Relaxed surfaces of Sr3S4Li4Sb2Mg2 (P-3m1)

Miller indices refer to the conventional cell with roughly a = 4.4 Å, c = 21.1 Å. A slab's termination, or an adsorbate's site, needn't be the most stable one. Unless it was free, the lattice is the bulk crystal's, which may come from another functional.

A (01-13) slab (16 Li, 8 Mg, 16 S, 8 Sb and 12 Sr atoms), relaxed in r2SCAN+rVV10 with the first 26 atoms held:
60
Lattice="4.4101 0 0 -2.205 24.1389 0 0 0 27.6056" pbc="T T F"
Li 0 2.372 11.312
Sb 0 12.288 11.75
S 2.205 20.255 11.793
Sr 2.205 14.744 11.872
S 2.205 3.701 12.041
Sr 0 22.326 12.122
S 0 16.812 12.203
Sr 0 5.769 12.372
S 0 0.259 12.451
Sb 2.205 8.225 12.494
Li 2.205 18.141 12.932
Mg 0 9.716 13.137
Li 2.205 1.585 13.182
Li 2.205 20.741 14.423
Mg 0 12.61 14.469
Li 2.205 4.185 14.673
Sb 2.205 14.101 15.111
Sr 0 16.557 15.233
S 0 22.068 15.154
S 0 5.514 15.403
Sr 0 0 15.484
S 2.205 18.625 15.564
Sr 2.205 7.582 15.734
S 2.205 2.071 15.813
Sb 0 10.038 15.856
Li 0 19.954 16.294
Mg 0 8.926 7.752
Sb 2.205 10.491 8.082
Li 2.205 17.381 8.246
Li 2.205 0.773 8.462
Sr 0 13.007 8.566
S 0 18.594 8.631
Sb 0 6.359 8.771
S 0 1.963 8.863
Sr 2.205 20.673 8.912
S 2.205 15.091 8.961
Sr 2.205 3.981 9.051
S 0 22.7 9.232
Mg 2.205 7.759 9.712
Li 0 16.391 9.686
Li 2.205 23.976 9.969
Mg 2.205 10.756 10.927
Li 0 18.955 11.091
Li 0 3.371 16.515
Mg 2.205 11.57 16.679
Li 0 22.489 17.637
Li 0 5.935 17.919
Mg 2.205 14.567 17.894
S 2.205 23.765 18.374
S 2.205 7.235 18.645
Sr 2.205 18.345 18.554
Sr 2.205 1.653 18.694
S 0 20.363 18.743
Sb 0 15.967 18.835
S 0 3.732 18.974
Sr 0 9.319 19.04
Li 2.205 21.553 19.144
Li 2.205 4.945 19.36
Sb 2.205 11.835 19.524
Mg 0 13.4 19.854
